Relaxed structures: CaAgF3

One point defect at a time was put into CaAgF3: Ca vacancy; Ag-on-Ca antisite; Cu interstitial. The perfect cell has 30 atoms. Its lattice was held, and the atoms relaxed.

CaAgF3 (R3c), relaxed in r2SCAN:
{"group": "R3c", "cell": {"a": 5.986, "c": 14.974}, "sites": [["Ag", "6a", 0, 0, 0.0015], ["Ca", "6a", 0, 0, 0.2728], ["F", "18b", 0.0179, 0.3932, 0.0327]]}

CaAgF3 (R3c), relaxed in PBEsol:
{"group": "R3c", "cell": {"a": 5.937, "c": 15.104}, "sites": [["Ag", "6a", 0, 0, 0.4992], ["Ca", "6a", 0, 0, 0.2737], ["F", "18b", 0.0176, 0.3912, 0.0332]]}

A neutral Ca vacancy in CaAgF3 (R3c), 30-atom cell, relaxed in r2SCAN:
29
Lattice="-5.9864 0 0 2.9932 -5.1844 0 0 0 14.9739" pbc="T T T"
F -3.879 -3.316 0.584
F -3.964 -0.235 0.57
F -1.305 -1.812 0.686
Ca -0.011 -3.507 1.426
Ag -3.009 -1.786 2.546
F 1.007 -4.892 2.929
F 0.69 -1.935 2.933
F -1.695 -3.702 2.954
Ca -0.007 -0.044 3.916
Ag -0.012 -3.509 4.883
F -3.67 -3.58 5.365
F -1.051 -1.41 5.41
F -4.261 -0.288 5.387
Ca -2.978 -1.76 6.459
Ag -0.024 -0.039 7.321
F -1.883 -3.219 7.815
F -2.334 -0.097 7.937
F -4.67 -1.948 7.978
Ca -0.016 -3.404 9.022
Ag -3.062 -1.619 9.789
F -0.966 -1.913 10.31
F -0.603 -4.772 10.765
F 1.563 -3.039 10.813
Ag 0.012 -3.336 12.169
F -1.71 -3.511 13.349
F 1.108 -5.169 13.445
F 0.751 -1.846 13.426
Ca -2.976 -1.771 14.144
Ag -5.965 -0.016 14.55

A neutral Ca vacancy in CaAgF3 (R3c), 30-atom cell, relaxed in PBEsol:
29
Lattice="-5.9374 0 0 2.9687 -5.142 0 0 0 15.1041" pbc="T T T"
F -3.855 -3.295 0.591
F -3.934 -0.219 0.561
F -1.281 -1.814 0.692
Ca -0.006 -3.484 1.475
Ag -2.985 -1.777 2.505
F 1.004 -4.873 2.968
F -1.689 -3.672 2.997
F 0.699 -1.909 2.972
Ca -0.007 -0.044 3.989
Ag -0.014 -3.48 4.907
F -3.66 -3.541 5.427
F -1.037 -1.41 5.482
F -4.219 -0.267 5.459
Ca -2.957 -1.742 6.538
Ag -0.034 -0.029 7.373
F -1.877 -3.202 7.889
F -2.304 -0.092 8.019
F -4.645 -1.91 8.066
Ca -0.029 -3.371 9.118
Ag -3.052 -1.599 9.843
F -0.992 -1.901 10.4
F -0.601 -4.737 10.844
F 1.551 -3.005 10.882
Ag 0.017 -3.31 12.256
F -1.699 -3.484 13.444
F 0.773 -1.831 13.517
F 1.12 -5.139 13.562
Ca -2.94 -1.766 14.271
Ag -5.903 -0.017 14.65

A neutral Ag-on-Ca antisite in CaAgF3 (R3c), 30-atom cell, spin-polarized, relaxed in r2SCAN:
30
Lattice="-5.9864 0 0 2.9932 -5.1844 0 0 0 14.9739" pbc="T T T"
F -0.666 -5.151 0.422
F -4.112 -2.997 0.466
F -1.227 -1.777 0.537
Ca -0.021 -3.362 1.597
Ag -3.005 -1.652 2.522
F 1.051 -4.8 2.979
F -1.795 -3.635 2.983
F 0.695 -1.767 3.02
Ca 2.96 -5.141 4.113
Ag -0.057 -3.436 5.031
F -3.755 -3.539 5.512
F -1.136 -1.397 5.459
F -4.277 -0.205 5.548
Ca -3.024 -1.742 6.609
Ag 0.007 -0.042 7.593
F -1.877 -3.186 7.905
F -4.747 -2.018 8.066
F -2.281 -0.175 8.052
Ca -0.036 -3.538 9.097
Ag -3.031 -1.792 10.078
F -1.31 -5.044 10.283
F 1.748 -3.814 10.534
F -0.842 -2.133 10.622
Ag 0.003 -0.026 11.569
Ag -0.015 -3.46 12.503
F -4.797 -1.385 12.751
F -1.679 -0.151 12.907
F -2.19 -3.507 13.185
Ca -2.967 -1.637 14.062
Ag -2.976 -5.06 14.964

A neutral Ag-on-Ca antisite in CaAgF3 (R3c), 30-atom cell, spin-polarized, relaxed in PBEsol:
30
Lattice="-5.9374 0 0 2.9687 -5.142 0 0 0 15.1041" pbc="T T T"
F -4.011 -3.054 0.518
F -1.169 -1.724 0.576
F -3.659 -0.048 0.558
Ca -0.001 -3.348 1.611
Ag -2.966 -1.65 2.528
F 1.032 -4.766 3.043
F -1.758 -3.582 3.03
F 0.707 -1.773 3.06
Ca -2.985 -5.101 4.129
Ag -0.031 -3.403 5.008
F -3.703 -3.511 5.546
F -1.09 -1.388 5.523
F -4.227 -0.183 5.583
Ca -2.994 -1.717 6.64
Ag 0.008 -0.041 7.545
F -1.926 -3.146 8.013
F -4.724 -1.989 8.099
F -2.251 -0.144 8.072
Ca -0.054 -3.505 9.133
Ag -3.048 -1.798 10.059
F -1.222 -4.999 10.384
F -0.9 -2.107 10.693
F 1.592 -3.687 10.751
Ag 0.01 -0.027 11.717
Ag -0.071 -3.451 12.354
F -4.802 -1.439 13.038
F -1.798 -0.044 13.073
F -1.978 -3.476 13.434
Ca -2.939 -1.628 14.251
Ag -2.937 -5.065 14.919

A neutral Cu interstitial in CaAgF3 (R3c), 30-atom cell, relaxed in r2SCAN:
31
Lattice="-5.9864 0 0 2.9932 -5.1844 0 0 0 14.9739" pbc="T T T"
Ag -0.603 -0.075 0.377
F -0.458 -5.151 0.593
F -1.681 -2.3 0.664
Ca 0.062 -3.214 1.804
F 1.49 -4.706 2.592
Ag -2.811 -1.578 2.925
F 0.873 -1.542 2.994
F -1.475 -3.576 3.35
Ca -2.971 -5.008 4.181
F -1.474 -1.229 5.05
F -3.848 -3.323 5.396
Ag -0.138 -3.278 5.428
F -4.467 -0.159 5.777
Ca -3.018 -1.613 6.608
F -1.55 -3.041 7.461
Ag -2.894 -5.088 7.792
F 0.816 -5.173 7.932
F -4.578 -1.979 8.164
Ca -0.052 -3.414 9.041
F -1.573 -4.807 9.905
Ag -3.172 -1.64 10.22
F -0.881 -1.817 10.399
F 1.503 -3.727 10.594
Ca -0.108 -0.023 11.472
F -4.508 -1.327 12.316
Ag 0.217 -3.36 12.626
F -2.389 -3.412 12.774
F -1.704 -0.336 13.019
Ca -3.166 -1.662 14.047
Cu -1.554 -4.218 14.313
F 1.215 -2.904 14.898

A neutral Cu interstitial in CaAgF3 (R3c), 30-atom cell, relaxed in PBEsol:
31
Lattice="-5.9374 0 0 2.9687 -5.142 0 0 0 15.1041" pbc="T T T"
F 1.345 -2.897 0.038
Ag -0.536 -0.012 0.414
F -0.572 -5.057 0.546
F -1.632 -2.165 0.742
Ca 0.044 -3.201 1.82
F 1.469 -4.714 2.579
Ag -2.813 -1.607 2.975
F 0.855 -1.507 2.967
F -1.468 -3.583 3.382
Ca -2.981 -4.988 4.215
F -1.5 -1.252 5.073
F -3.862 -3.286 5.395
Ag -0.174 -3.293 5.486
F -4.483 -0.193 5.83
Ca -3.012 -1.621 6.661
F -1.541 -3.043 7.506
Ag -2.879 -5.086 7.857
F 0.807 -5.102 7.932
F -4.523 -1.986 8.253
Ca -0.068 -3.398 9.114
F -1.585 -4.792 9.956
Ag -3.192 -1.641 10.329
F -0.927 -1.752 10.388
F 1.433 -3.693 10.729
Ca -0.116 -0.044 11.533
F -4.429 -1.224 12.489
F -2.442 -3.372 12.855
Ag 0.368 -3.315 12.851
F -1.524 -0.369 13.237
Ca -3.066 -1.623 14.201
Cu -1.528 -4.168 14.297
